Relaxed surfaces of RbAgH3 (I4/mmm)

Miller indices refer to the conventional cell with roughly a = 6.0 Å, c = 8.6 Å. A slab's termination, or an adsorbate's site, needn't be the most stable one. Unless it was free, the lattice is the bulk crystal's, which may come from another functional.

A (112) slab (8 Ag, 24 H and 8 Rb atoms), relaxed in r2SCAN+rVV10:
40
Lattice="6.052 0 0 0 8.2004 0 0 0 27.419" pbc="T T F"
H 1.183 0 8.124
H 4.815 4.1 8.133
Rb 3.061 2.064 9.043
Rb 3.061 6.136 9.043
Ag 0.077 0 9.348
H 0.032 1.659 9.309
Ag 6.014 4.1 9.339
H 0.032 6.542 9.309
H 1.357 4.1 10.348
H 4.906 0 10.49
H 2.034 0 10.939
H 4.512 4.1 10.867
Ag 3.338 0 12.067
H 3.362 2.43 12.077
Ag 3.349 4.1 12.082
H 3.362 5.77 12.077
Rb 0.318 2.056 12.283
Rb 0.318 6.145 12.283
H 4.517 0 13.315
H 2.226 4.1 13.326
H 1.544 0 14.093
H 5.305 4.1 14.104
Rb 3.452 2.044 15.136
Rb 3.452 6.156 15.136
Ag 0.421 0 15.337
H 0.408 1.67 15.342
H 0.408 6.531 15.342
Ag 0.432 4.1 15.352
H 1.736 4.1 16.48
H 5.31 0 16.552
H 4.917 4.1 16.929
H 2.414 0 17.071
Ag 3.808 0 18.08
H 3.738 2.441 18.11
Ag 3.694 4.1 18.071
H 3.738 5.759 18.11
Rb 0.709 2.036 18.376
Rb 0.709 6.164 18.376
H 5.008 0 19.286
H 2.587 4.1 19.295
